Relaxed point defects in AsCuAg2S4 (I-42m)

Each is one defect in a periodic cell, named by the atoms that it adds and removes. Nearby atoms may have rearranged, and its site needn't be the most stable one. Unless it was free, the lattice is the bulk crystal's, which may come from another functional.

One S vacancy (Ag12As6Cu6S23, charge -2), loosely relaxed in r2SCAN:
47
Lattice="7.9514 2.6505 5.9664 2.6505 -7.9514 -5.9664 2.6505 7.9514 -5.9664" pbc="T T T"
Ag 4.979 3.103 -8.579
S 3.957 -4.019 -7.314
S 3.906 1.294 -7.254
S 9.384 1.512 -7.156
S 6.779 4.075 -7.24
S 6.655 -1.37 -7.147
Cu 5.093 5.232 -6.24
As 2.733 -2.686 -5.996
As 2.811 -7.872 -5.867
Cu 5.285 0.042 -5.919
As 7.92 2.675 -5.903
S 3.932 3.95 -4.761
S 6.757 -3.972 -4.657
S 3.935 -1.389 -4.653
S 9.3 -1.377 -4.679
S 12.025 1.323 -4.722
S 6.601 1.41 -4.604
S 9.119 4.027 -4.576
S 5.902 6.602 -4.637
Ag 7.575 5.538 -3.181
Ag 10.666 2.654 -3.124
Ag 5.503 -2.519 -3.018
Ag 7.89 -0.048 -3.017
Ag 2.731 5.32 -2.981
Ag 2.545 -0.101 -2.912
Ag 5.181 2.768 -2.919
Ag 5.76 7.854 -2.644
S 1.035 -1.359 -1.413
S 9.405 1.221 -1.375
S 9.237 6.464 -1.36
S 4.026 1.214 -1.329
S 6.635 4.037 -1.274
S 9.254 -4.076 -1.181
S 6.615 -1.232 -1.23
Cu 3.045 2.952 -0.392
Cu 8.093 2.624 -0.153
Cu 7.855 -2.667 0.025
As 5.36 5.298 0.029
As 10.557 5.261 0.033
Cu 8.026 7.908 -0.025
As 5.255 -0.026 0.215
S 9.459 -1.476 1.208
S 6.847 1.369 1.209
S 9.304 3.906 1.259
Ag 7.828 -0.285 2.806
Ag 5.603 2.564 2.927
Ag 7.872 5.051 2.997

One Ag vacancy (Ag11As6Cu6S24, charge -1), relaxed in r2SCAN:
47
Lattice="7.9514 2.6505 5.9664 2.6505 -7.9514 -5.9664 2.6505 7.9514 -5.9664" pbc="T T T"
Ag 5.259 -2.601 -8.957
Ag 7.874 0.114 -9.03
S 6.665 -1.326 -7.268
S 4.039 1.515 -7.284
S 6.578 3.808 -7.3
S 3.954 -3.923 -7.242
S 9.206 1.349 -7.236
As 7.926 -2.635 -5.974
Cu 5.274 0.043 -6.008
As 2.683 2.633 -5.986
As 7.934 2.697 -5.987
Cu 5.334 5.249 -5.99
Cu 5.257 -5.352 -5.935
S 6.65 -3.932 -4.69
S 3.95 -1.373 -4.7
S 9.23 -1.378 -4.685
S 6.701 1.374 -4.68
S 11.954 1.396 -4.709
S 3.906 3.936 -4.655
S 9.271 3.925 -4.68
S 6.656 6.67 -4.679
S 3.774 -6.588 -4.646
Ag 2.636 -0.038 -2.978
Ag 7.941 -0.012 -2.967
Ag 5.309 2.639 -2.988
Ag 7.97 5.284 -2.988
Ag 5.219 -2.719 -2.93
Ag 10.719 2.735 -2.911
S 9.302 -4.038 -1.323
S 1.281 -1.335 -1.27
S 6.584 -1.324 -1.261
S 3.996 1.283 -1.276
S 9.334 1.307 -1.307
S 6.572 4.016 -1.271
S 9.32 6.589 -1.282
Cu 8.02 -2.625 0.024
As 0.022 0.021 -0.008
As 5.296 -0.015 -0.003
As 10.584 -0.016 0.012
Cu 7.959 2.646 -0.02
Cu 7.958 7.955 -0.025
S 9.482 -1.37 1.324
S 6.598 1.247 1.284
S 9.329 4.014 1.278
Ag 8.031 -0.11 2.921
Ag 5.261 2.609 2.968
Ag 7.969 5.311 2.992

One Cu vacancy (Ag12As6Cu5S24, charge -1), loosely relaxed in r2SCAN:
47
Lattice="7.9514 2.6505 5.9664 2.6505 -7.9514 -5.9664 2.6505 7.9514 -5.9664" pbc="T T T"
As 5.297 0.011 -11.913
Ag 5.312 -2.652 -8.892
Ag 5.264 2.635 -8.897
S 6.684 3.961 -7.256
S 3.921 -3.964 -7.217
S 6.689 -1.384 -7.211
S 3.915 1.388 -7.172
S 9.239 1.402 -7.221
Cu 5.304 5.291 -5.98
As 2.636 -2.673 -5.927
Cu 10.587 0.057 -5.933
As 7.959 2.687 -5.924
S 6.711 -3.948 -4.718
S 3.902 -1.406 -4.725
S 9.235 -1.389 -4.692
S 6.691 1.399 -4.745
S 3.891 3.953 -4.69
S 9.284 3.974 -4.678
S 6.674 6.684 -4.701
S 3.938 -6.675 -4.648
S 11.98 1.395 -4.635
Ag 7.933 -5.302 -2.989
Ag 5.286 -2.657 -3.043
Ag 2.647 -0.053 -3.018
Ag 7.919 0.031 -3.032
Ag 5.324 2.646 -3.037
Ag 7.934 5.295 -2.987
Ag 10.617 2.694 -2.919
Ag 5.31 7.919 -2.937
S 9.319 -4.018 -1.294
S 1.28 -1.279 -1.259
S 6.583 -1.295 -1.313
S 9.306 1.241 -1.288
S 4.005 1.284 -1.323
S 6.632 3.947 -1.284
S 9.245 6.658 -1.279
As 5.331 5.289 -0.064
As 10.573 5.334 -0.053
Cu 7.955 -2.646 -0.034
As 5.305 0.001 -0.033
Cu 2.661 2.629 -0.008
Cu 7.988 2.623 -0.004
S 9.291 -1.336 1.282
S 6.585 1.262 1.275
S 9.327 4.036 1.268
Ag 7.971 -0.009 2.986
Ag 7.968 5.313 2.977

One As vacancy (Ag12As5Cu6S24, charge -5, atomic moments summing to 1.6 μB), relaxed in r2SCAN:
47
Lattice="7.9514 2.6505 5.9664 2.6505 -7.9514 -5.9664 2.6505 7.9514 -5.9664" pbc="T T T"
Ag 4.966 -2.504 -9.399
Ag 7.64 0.437 -9.011
Ag 5.407 2.49 -8.953
S 4.184 -3.813 -7.497
S 6.718 -1.387 -7.403
S 9.197 1.481 -7.265
S 3.976 1.354 -7.11
S 6.597 3.996 -7.14
Cu 5.371 -0.082 -6.022
Cu 5.1 5.409 -6.001
Cu 10.669 0.064 -5.945
As 7.898 2.626 -5.93
S 11.954 1.587 -5.047
S 3.942 -6.338 -4.874
S 6.763 -3.882 -4.793
S 3.996 -1.48 -4.824
S 9.351 -1.327 -4.737
S 6.669 1.227 -4.665
S 6.526 6.834 -4.666
S 9.154 3.833 -4.613
S 4.048 3.937 -4.548
Ag 7.823 5.331 -3.124
Ag 5.274 -2.69 -2.997
Ag 2.503 -0.891 -2.958
Ag 11.078 2.585 -3.019
Ag 8.039 -0.108 -2.895
Ag 5.374 2.545 -2.914
S 9.045 6.773 -1.509
S 3.906 1.223 -1.379
S 9.47 1.296 -1.371
S 9.089 -3.692 -1.329
S 6.529 -1.305 -1.205
S 6.706 3.979 -1.244
S 1.124 -1.026 -0.974
As 10.611 -0.244 -0.082
Cu 2.705 2.78 -0.109
As 5.388 5.371 -0.076
As 5.217 0.076 0
Cu 8.097 2.551 0.031
Cu 7.837 -2.61 0.092
As 10.532 5.287 0.115
S 6.612 1.229 1.267
S 9.408 3.806 1.475
S 8.826 -1.665 1.818
Ag 5.585 2.754 2.949
Ag 8.011 5.209 3.049
Ag 8.378 -0.082 3.529

One As vacancy (Ag12As5Cu6S24, charge -4, atomic moments summing to 0.8 μB), relaxed in r2SCAN:
47
Lattice="7.9514 2.6505 5.9664 2.6505 -7.9514 -5.9664 2.6505 7.9514 -5.9664" pbc="T T T"
Ag 5.084 -2.425 -9.239
Ag 7.708 0.487 -9.003
Ag 5.518 2.606 -8.994
S 4.156 -3.847 -7.466
S 6.689 -1.339 -7.423
S 9.269 1.449 -7.263
S 3.938 1.369 -7.215
S 6.597 3.995 -7.138
Cu 5.347 -0.045 -6.06
Cu 5.166 5.441 -5.98
As 2.634 2.592 -5.896
As 7.924 2.625 -5.931
S 3.91 -6.432 -4.878
S 11.949 1.517 -4.931
S 6.716 -3.902 -4.777
S 3.983 -1.428 -4.832
S 9.294 -1.344 -4.752
S 6.648 1.235 -4.682
S 3.944 3.895 -4.638
S 9.153 3.892 -4.638
S 6.582 6.821 -4.603
Ag 10.884 2.598 -3.06
Ag 5.253 -2.628 -2.99
Ag 2.53 -0.886 -2.953
Ag 5.3 2.523 -2.957
Ag 7.87 5.361 -3.027
Ag 10.582 -2.691 -2.909
Ag 7.99 -0.101 -2.923
S 9.42 1.298 -1.379
S 9.169 -3.789 -1.297
S 3.915 1.215 -1.346
S 6.611 3.979 -1.292
S 9.272 6.567 -1.262
S 6.555 -1.33 -1.203
S 1.167 -1.041 -1
As 10.583 -0.218 -0.061
Cu 2.666 2.727 -0.087
As 5.319 5.36 -0.075
As 5.251 0.053 0.006
Cu 8.028 2.584 -0.037
Cu 8.025 7.986 0.039
Cu 7.903 -2.656 0.056
S 6.631 1.235 1.285
S 9.356 3.942 1.364
S 8.885 -1.643 1.753
Ag 5.554 2.78 2.942
Ag 8.406 -0.094 3.487

One As vacancy (Ag12As5Cu6S24, charge -6, atomic moments summing to 0.8 μB), loosely relaxed in r2SCAN:
47
Lattice="7.9514 2.6505 5.9664 2.6505 -7.9514 -5.9664 2.6505 7.9514 -5.9664" pbc="T T T"
Ag 5.072 -2.476 -9.356
Ag 7.774 0.34 -9.014
Ag 5.269 2.8 -9.05
S 4.204 -3.861 -7.539
S 6.7 -1.361 -7.45
S 3.957 1.426 -7.207
S 9.227 1.393 -7.174
S 6.635 3.956 -7.17
Cu 5.357 -0.022 -6.1
Cu 5.218 5.449 -6.082
As 7.909 2.596 -5.91
S 11.988 1.611 -4.975
S 4.025 -1.48 -4.888
S 6.745 -3.881 -4.835
S 3.988 -6.309 -4.714
S 9.388 -1.41 -4.718
S 6.66 1.193 -4.66
S 4.076 3.981 -4.672
S 6.611 6.772 -4.685
S 9.11 3.821 -4.542
Ag 5.286 -2.663 -3.023
Ag 2.594 -0.897 -2.965
Ag 10.975 2.53 -2.972
Ag 5.309 2.565 -2.985
Ag 7.885 5.437 -2.994
Ag 8.046 -0.203 -2.925
S 8.95 -3.641 -1.399
S 3.878 1.255 -1.406
S 9.252 6.721 -1.363
S 9.411 1.235 -1.349
S 6.683 3.964 -1.292
S 6.508 -1.317 -1.202
S 1.216 -0.967 -0.965
As 10.622 -0.296 -0.084
Cu 2.682 2.754 -0.095
As 5.379 5.367 -0.102
As 5.202 0.084 -0.045
Cu 8.043 2.525 0.016
Cu 8.095 7.962 0.147
Cu 7.768 -2.702 0.19
As 10.528 5.247 0.154
S 6.513 1.287 1.245
S 9.295 3.639 1.552
S 8.752 -1.384 1.655
Ag 5.4 2.71 2.984
Ag 8.072 5.105 3.122
Ag 8.385 0.038 3.508

One interstitial S atom (Ag12As6Cu6S25, charge -2), relaxed in r2SCAN:
49
Lattice="7.9514 2.6505 5.9664 2.6505 -7.9514 -5.9664 2.6505 7.9514 -5.9664" pbc="T T T"
Ag 7.777 -0.017 -8.967
Ag 5.274 2.582 -8.809
S 6.336 -1.347 -7.373
S 9.207 1.418 -7.391
S 3.737 1.348 -7.297
S 6.719 3.996 -7.241
S 3.774 -3.712 -7.11
Cu 5.158 -5.203 -6.116
As 7.79 -2.45 -5.979
Cu 5.065 0.02 -6.002
As 7.958 2.633 -5.997
Cu 5.22 5.421 -5.941
As 12.96 2.918 -5.749
S 4.293 3.572 -4.897
S 6.519 -3.891 -4.816
S 6.792 1.148 -4.765
S 3.933 -6.473 -4.674
S 9.334 3.819 -4.695
S 6.639 6.682 -4.659
S 9.779 -1.471 -4.65
S 3.897 -1.33 -4.516
S 11.926 0.892 -4.515
Ag 3.651 5.424 -3.498
Ag 8.471 0.005 -3.152
Ag 7.956 5.151 -3.052
Ag 5.556 2.372 -2.963
Ag 7.77 -4.82 -2.895
Ag 5.5 -2.605 -2.931
Ag 10.576 2.311 -2.91
Ag 2.558 -0.253 -2.762
S 9.339 6.641 -1.557
S 9.291 -3.678 -1.329
S 3.916 1.348 -1.312
S 6.406 4.109 -1.348
S 6.587 -1.12 -1.236
S 9.122 1.247 -1.103
S 1.043 -1.161 -1.045
Cu 7.813 7.859 -0.465
As 5.204 0.075 0.018
Cu 7.663 2.714 -0.002
As 10.406 5.378 0.022
Cu 7.904 -2.483 0.083
As 10.481 0.028 0.221
S 9.35 3.704 1.172
S 6.301 1.46 1.343
S 9.179 -1.194 1.545
S 9.124 6.797 1.893
Ag 7.897 0.503 2.959
Ag 8.714 4.64 3.345

One interstitial S atom (Ag12As6Cu6S25, charge -1, atomic moments summing to 0.8 μB), relaxed in r2SCAN:
49
Lattice="7.9514 2.6505 5.9664 2.6505 -7.9514 -5.9664 2.6505 7.9514 -5.9664" pbc="T T T"
Ag 7.747 -0.049 -8.945
Ag 5.253 2.609 -8.82
S 9.176 1.42 -7.421
S 6.352 -1.394 -7.343
S 3.756 1.352 -7.281
S 6.702 3.99 -7.249
S 3.83 -3.755 -7.095
Cu 5.213 -5.191 -6.026
As 7.827 -2.543 -6.025
Cu 5.092 0.001 -6.01
As 7.949 2.634 -6.004
Cu 5.272 5.388 -5.948
As 13.074 2.876 -5.767
As 2.553 -2.644 -5.748
S 4.252 3.604 -4.86
S 6.568 -3.903 -4.765
S 6.783 1.149 -4.786
S 9.697 -1.382 -4.655
S 9.318 3.816 -4.701
S 3.967 -6.465 -4.645
S 6.646 6.681 -4.643
S 3.902 -1.343 -4.532
S 11.882 0.979 -4.544
Ag 3.545 5.47 -3.509
Ag 8.378 0.027 -3.091
Ag 7.948 5.145 -3.055
Ag 5.493 2.3 -2.99
Ag 7.83 -4.861 -2.858
Ag 5.472 -2.596 -2.921
Ag 10.552 2.372 -2.908
Ag 2.567 -0.152 -2.825
S 9.325 6.637 -1.573
S 6.41 4.034 -1.379
S 9.318 -3.717 -1.263
S 3.928 1.343 -1.274
S 6.596 -1.135 -1.23
S 1.127 -1.164 -1.075
S 9.173 1.253 -1.094
Cu 7.765 7.837 -0.512
As 5.222 0.058 0.04
Cu 7.699 2.7 -0.009
As 10.419 5.384 -0.003
Cu 7.9 -2.499 0.09
S 9.33 3.757 1.177
S 6.331 1.449 1.343
S 9.184 -1.198 1.533
S 9.052 6.865 1.837
Ag 7.912 0.485 2.973
Ag 8.623 4.73 3.304

One interstitial Ag atom (Ag13As6Cu6S24, charge +1), loosely relaxed in r2SCAN:
49
Lattice="7.9514 2.6505 5.9664 2.6505 -7.9514 -5.9664 2.6505 7.9514 -5.9664" pbc="T T T"
Ag 5.36 2.68 -8.943
Ag 5.046 -2.066 -8.443
S 4.027 1.244 -7.381
S 6.912 -1.189 -7.26
S 3.873 -3.999 -7.237
S 9.316 1.332 -7.177
S 6.712 3.932 -7.246
As 2.758 2.557 -6.154
Cu 5.358 -0.034 -6.006
Cu 5.318 5.292 -6.017
As 7.974 2.636 -5.95
S 6.624 -3.886 -4.75
S 3.884 3.923 -4.801
S 3.961 -6.608 -4.729
S 3.981 -1.376 -4.708
S 9.254 -1.36 -4.708
S 12.118 1.268 -4.686
S 6.673 1.373 -4.677
S 6.683 6.694 -4.741
S 9.209 3.895 -4.612
Ag 7.784 -5.364 -3.094
Ag 2.672 0.024 -3.055
Ag 10.61 2.488 -3.084
Ag 5.268 2.756 -3.086
Ag 5.518 8.215 -3.117
Ag 5.338 -2.619 -2.955
Ag 7.942 0.008 -2.986
Ag 7.862 5.298 -3.027
Ag 9.673 -2.673 -2.73
S 4.057 1.304 -1.365
S 9.356 6.518 -1.407
S 1.352 -1.277 -1.333
S 6.629 -1.298 -1.254
S 9.316 1.292 -1.291
S 6.587 3.98 -1.306
S 9.106 -4.236 -1.1
Cu 2.72 2.626 -0.089
As 5.319 5.275 -0.055
As 0.104 -0.02 -0.009
As 5.319 0.021 -0.044
As 10.586 0.02 0.021
Cu 7.958 2.65 -0.034
Cu 8.082 7.88 -0.032
Cu 7.93 -2.633 0.094
S 9.387 4.021 1.171
S 9.348 -1.277 1.309
S 6.587 1.294 1.262
Ag 9.293 6.415 2.134
Ag 7.964 0.041 2.964

One interstitial Cu atom (Ag12As6Cu7S24, charge +1), relaxed in r2SCAN:
49
Lattice="7.9514 2.6505 5.9664 2.6505 -7.9514 -5.9664 2.6505 7.9514 -5.9664" pbc="T T T"
Ag 5.377 2.718 -8.996
Ag 7.944 0.043 -8.939
S 6.578 -1.357 -7.333
S 4.055 1.361 -7.317
S 9.261 1.358 -7.261
S 6.704 3.961 -7.253
S 3.919 -3.919 -7.229
Cu 5.269 -5.309 -5.99
As 2.649 -2.612 -5.956
As 7.771 -2.627 -5.978
Cu 5.309 -0.009 -6.017
As 2.87 2.644 -5.974
As 7.994 2.663 -5.989
Cu 5.389 5.324 -5.948
S 3.931 -6.691 -4.707
S 6.583 -3.941 -4.671
S 3.932 -1.321 -4.685
S 9.031 -1.285 -4.665
S 6.714 1.327 -4.747
S 11.998 1.322 -4.69
S 9.266 3.92 -4.677
S 6.693 6.753 -4.685
S 4.086 3.93 -4.648
Ag 7.927 5.307 -3.061
Ag 7.927 -5.288 -3.006
Ag 5.284 -2.553 -2.972
Ag 5.478 2.572 -2.965
Ag 10.684 2.638 -3.023
Ag 2.649 5.193 -3.029
Ag 10.425 -2.508 -2.89
Ag 2.774 -0.179 -2.806
Ag 7.783 0.275 -2.796
S 9.287 -4.045 -1.277
S 4.053 1.35 -1.29
S 9.372 1.386 -1.268
S 9.355 6.527 -1.259
S 1.261 -1.364 -1.245
S 6.603 -1.283 -1.235
S 6.594 4.088 -1.211
Cu 7.986 -2.642 0.011
As 5.334 0.06 0.003
Cu 7.968 7.959 -0.019
As 10.6 10.583 -0.009
Cu 8.032 2.717 0.057
Cu 7.989 5.365 0.43
S 9.333 -1.252 1.286
S 6.614 1.348 1.285
S 9.543 4.039 1.355
Ag 7.918 0.032 2.965

One interstitial As atom (Ag12As7Cu6S24, charge +3), loosely relaxed in r2SCAN:
49
Lattice="7.9514 2.6505 5.9664 2.6505 -7.9514 -5.9664 2.6505 7.9514 -5.9664" pbc="T T T"
Ag 5.449 2.703 -8.996
Ag 5.023 -2.201 -8.524
S 4.126 1.161 -7.456
S 6.852 -1.247 -7.223
S 6.736 3.876 -7.235
S 9.353 1.245 -7.147
S 3.99 -3.921 -7.027
Cu 5.29 5.257 -6.069
Cu 5.347 -0.077 -5.95
As 8.001 2.596 -5.924
As 2.624 -2.585 -5.816
S 3.82 3.844 -4.888
S 6.641 6.662 -4.806
S 3.995 -6.677 -4.703
S 6.618 -3.858 -4.657
S 6.695 1.318 -4.658
S 12.121 1.333 -4.705
S 9.233 3.905 -4.65
S 9.246 -1.415 -4.589
S 3.927 -1.285 -4.591
Ag 2.548 0.163 -3.053
Ag 10.526 2.468 -3.095
Ag 5.237 2.651 -3.14
Ag 7.782 5.256 -3.102
Ag 5.521 8.044 -3.053
Ag 7.731 -5.401 -3.042
Ag 5.277 -2.537 -2.902
Ag 8.028 0.119 -2.896
Ag 10.154 -2.367 -2.438
S 9.346 6.465 -1.537
S 1.314 -1.282 -1.372
S 4.033 1.326 -1.351
S 6.647 -1.263 -1.264
S 6.525 3.972 -1.342
S 9.152 -4.168 -1.204
S 9.345 1.379 -1.178
As 10.772 5.143 -0.407
As 0.109 0.03 -0.066
As 5.3 0.017 -0.059
Cu 7.958 -2.624 0.042
Cu 7.871 2.683 -0.021
As 5.275 5.211 -0.045
Cu 8.101 7.773 0.013
Cu 2.769 2.586 0.051
S 9.334 4.148 1.098
S 6.515 1.315 1.261
S 9.324 -1.279 1.353
As 9.223 6.474 1.722
Ag 7.904 0.095 2.915

One interstitial As atom (Ag12As7Cu6S24, charge +1), loosely relaxed in r2SCAN:
49
Lattice="7.9514 2.6505 5.9664 2.6505 -7.9514 -5.9664 2.6505 7.9514 -5.9664" pbc="T T T"
As 5.3 -0.038 -11.864
S 4.363 1.388 -7.675
S 6.594 -1.445 -7.378
S 9.216 1.535 -7.428
S 6.805 4.097 -7.36
S 4.05 -3.572 -7.159
Cu 5.345 0.014 -6.128
As 3.035 2.164 -6.104
Cu 5.212 -5.251 -5.999
As 7.953 2.732 -6.049
Cu 5.34 5.26 -6.032
Cu 10.448 0.442 -5.934
S 4.23 3.653 -4.878
S 9.253 -1.171 -4.83
S 6.835 1.186 -4.838
S 4.066 -6.769 -4.71
S 6.622 -3.85 -4.742
S 3.793 -1.055 -4.691
S 6.679 6.506 -4.682
S 12.026 1.311 -4.607
S 9.159 3.962 -4.641
Ag 3.08 -4.997 -3.27
Ag 3.105 5.181 -3.333
Ag 5.345 -2.267 -3.177
Ag 8.013 -5.096 -3.093
Ag 5.257 2.125 -3.144
Ag 10.612 2.769 -3.019
Ag 5.441 7.806 -2.953
Ag 2.319 0.138 -2.934
Ag 8.05 0.142 -2.878
Ag 7.997 5.256 -2.765
Ag 10.915 -2.81 -2.113
S 6.372 3.83 -1.451
S 6.601 -1.247 -1.278
S 3.916 1.268 -1.303
S 1.191 -1.402 -1.23
S 9.298 1.526 -1.221
S 9.428 6.353 -1.106
S 9.141 -4.095 -1.046
As 5.233 5.201 -0.189
Cu 7.635 2.55 -0.08
As 5.185 -0.083 0.004
Cu 7.88 -2.548 0.123
As 10.523 0.177 0.069
S 9.294 -1.171 1.34
S 6.431 1.159 1.298
As 8.725 5.983 1.338
S 8.37 3.814 1.702
Ag 7.768 -0.036 3.077

One interstitial As atom (Ag12As7Cu6S24, charge +2, atomic moments summing to 0.7 μB), loosely relaxed in r2SCAN:
49
Lattice="7.9514 2.6505 5.9664 2.6505 -7.9514 -5.9664 2.6505 7.9514 -5.9664" pbc="T T T"
Ag 5.448 2.736 -9.019
Ag 5.032 -2.15 -8.538
S 4.164 1.117 -7.498
S 6.856 -1.27 -7.204
S 6.692 3.885 -7.199
S 3.894 -3.863 -7.074
S 9.346 1.243 -7.09
Cu 5.252 5.292 -6.044
Cu 5.379 -0.083 -5.937
As 7.994 2.592 -5.914
As 2.617 -2.577 -5.783
S 3.82 3.801 -4.93
S 6.637 6.694 -4.804
S 4.023 -6.645 -4.704
S 9.259 -1.451 -4.659
S 12.127 1.31 -4.727
S 6.579 -3.898 -4.641
S 3.948 -1.28 -4.576
S 6.707 1.316 -4.633
S 9.216 3.898 -4.623
Ag 10.521 2.415 -3.11
Ag 5.249 2.681 -3.14
Ag 7.705 5.239 -3.104
Ag 7.708 -5.434 -3.005
Ag 2.572 0.17 -3.04
Ag 5.538 8.068 -3.022
Ag 5.273 -2.569 -2.878
Ag 8.094 0.053 -2.932
Ag 10.069 -2.368 -2.504
S 9.351 6.461 -1.611
S 1.305 -1.236 -1.36
S 6.652 -1.258 -1.261
S 4.026 1.359 -1.347
S 6.516 3.98 -1.319
S 9.157 -4.162 -1.178
S 9.333 1.367 -1.17
As 10.782 5.122 -0.515
As 5.299 0.036 -0.071
As 0.107 0.05 -0.015
Cu 2.708 2.657 -0.01
Cu 7.878 2.699 -0.03
As 5.264 5.201 0.015
Cu 8.198 7.694 0.003
Cu 7.941 -2.637 0.071
S 9.407 4.122 1.042
S 6.505 1.349 1.25
S 9.285 -1.251 1.382
As 9.386 6.376 1.795
Ag 7.888 0.183 2.935

S in place of one Ag atom (Ag11As6Cu6S25, charge +1), loosely relaxed in r2SCAN:
48
Lattice="7.9514 2.6505 5.9664 2.6505 -7.9514 -5.9664 2.6505 7.9514 -5.9664" pbc="T T T"
Ag 5.224 -2.457 -8.973
S 5.38 2.655 -8.138
S 3.958 -3.895 -7.345
S 6.705 -1.338 -7.274
S 9.148 1.28 -7.292
S 4.165 1.418 -7.004
S 6.513 3.938 -7.016
Cu 5.133 5.464 -5.863
Cu 5.446 -0.137 -5.828
As 8.1 2.535 -5.826
S 3.812 -6.621 -4.811
S 11.933 1.423 -4.778
S 6.631 -3.954 -4.732
S 3.895 -1.394 -4.701
S 9.243 -1.378 -4.711
S 9.331 3.947 -4.662
S 6.707 6.649 -4.7
S 6.764 1.333 -4.562
S 3.885 3.978 -4.593
Ag 5.135 7.9 -3.189
Ag 5.208 -2.703 -2.994
Ag 2.591 -0.047 -3.015
Ag 5.294 2.641 -2.985
Ag 8.007 5.295 -2.971
Ag 8.043 -0.128 -2.863
Ag 10.907 2.775 -2.903
S 9.261 -4.064 -1.431
S 1.208 -1.34 -1.376
S 9.389 1.405 -1.372
S 9.334 6.673 -1.352
S 6.522 -1.39 -1.311
S 3.958 1.268 -1.346
S 6.577 4.024 -1.307
Cu 8.004 -2.691 -0.074
As 5.273 -0.001 -0.075
As 10.595 0.003 -0.099
Cu 2.598 2.647 -0.08
Cu 7.94 2.655 -0.06
Cu 7.941 7.963 -0.053
As 5.296 5.289 -0.01
As 10.49 5.454 0.086
S 9.411 -1.325 1.132
S 6.558 1.277 1.193
S 9.311 4.014 1.24
Ag 7.999 -0.058 2.759
Ag 5.18 2.54 2.93
Ag 7.942 5.308 2.963
As 7.934 2.68 5.847

S in place of one Cu atom (Ag12As6Cu5S25, charge +1), loosely relaxed in r2SCAN:
48
Lattice="7.9514 2.6505 5.9664 2.6505 -7.9514 -5.9664 2.6505 7.9514 -5.9664" pbc="T T T"
Ag 4.731 -2.839 -9.312
Ag 5.156 2.831 -8.984
S 3.993 -3.916 -7.281
S 6.639 3.995 -7.272
S 3.945 1.547 -7.248
S 9.065 1.191 -7.139
S 6.37 -1.431 -6.784
As 7.926 2.748 -5.965
Cu 5.29 5.372 -5.966
Cu 10.591 -0.006 -5.86
S 5.298 -0.724 -5.247
S 3.791 -6.529 -4.77
S 9.236 4.118 -4.827
S 11.799 1.599 -4.722
S 3.894 4.031 -4.678
S 6.701 6.7 -4.711
S 6.765 -4.133 -4.612
S 6.753 1.608 -4.586
S 9.34 -1.482 -4.525
S 3.863 -2.074 -4.448
Ag 5.565 8.464 -3.341
Ag 2.808 -0.143 -3.114
Ag 8.16 0.185 -3.118
Ag 5.227 2.75 -2.969
Ag 10.533 3.08 -2.991
Ag 7.994 5.324 -2.976
Ag 5.825 -2.966 -2.699
S 9.317 -4.05 -1.434
S 6.688 -1.087 -1.404
S 3.982 1.274 -1.368
S 1.301 -1.274 -1.322
S 9.393 1.418 -1.347
S 6.564 4.075 -1.273
S 9.248 6.678 -1.257
Cu 7.913 -2.657 -0.247
As 10.423 -0.113 -0.158
As 5.315 0.028 -0.066
Cu 2.683 2.608 -0.046
Cu 7.96 2.668 -0.039
As 10.604 5.392 -0.048
As 5.387 5.209 0.196
S 9.151 -1.346 1.142
S 6.586 1.304 1.229
S 9.454 3.931 1.208
Ag 7.937 0.015 2.952
Ag 8.261 5.112 3.008
Ag 5.269 2.316 3.152
As 7.932 2.669 5.89

S in place of one As atom (Ag12As5Cu6S25, charge +1), relaxed in r2SCAN:
48
Lattice="7.9514 2.6505 5.9664 2.6505 -7.9514 -5.9664 2.6505 7.9514 -5.9664" pbc="T T T"
Ag 7.943 0.05 -8.96
Ag 5.263 -2.657 -8.946
Ag 5.325 2.602 -8.946
S 6.661 -1.349 -7.265
S 6.641 3.956 -7.267
S 3.925 -3.95 -7.248
S 3.927 1.356 -7.235
S 9.226 1.384 -7.235
As 2.656 -2.636 -5.976
Cu 5.308 0.002 -5.973
Cu 10.618 0.028 -5.976
As 7.93 2.671 -5.958
Cu 5.275 5.326 -5.993
S 12.062 1.422 -4.758
S 3.885 -6.714 -4.741
S 6.681 -3.92 -4.694
S 3.931 -1.367 -4.677
S 9.245 -1.365 -4.673
S 6.661 1.383 -4.681
S 3.91 3.94 -4.681
S 9.242 3.907 -4.661
S 6.663 6.683 -4.687
Ag 7.944 -5.271 -2.982
Ag 5.324 -2.638 -2.976
Ag 2.59 -0.06 -2.967
Ag 7.914 -0.007 -2.99
Ag 10.649 2.59 -2.998
Ag 5.286 2.673 -2.97
Ag 7.933 5.305 -2.992
S 6.61 -1.31 -1.253
S 4.002 1.256 -1.298
S 9.313 1.284 -1.301
S 6.588 4.014 -1.276
S 9.31 6.603 -1.3
S 9.335 -4.058 -1.249
S 1.211 -1.264 -1.224
Cu 7.991 -2.681 0
S 0.006 -0.002 -0.006
As 5.312 0 -0.001
Cu 2.654 2.638 -0.012
Cu 7.964 2.654 -0.018
As 5.31 5.319 -0.022
As 10.591 5.307 -0.009
S 9.359 -1.298 1.285
S 6.586 1.284 1.285
S 9.324 4.019 1.277
Ag 7.984 -0.028 2.967
Ag 7.917 5.253 2.995
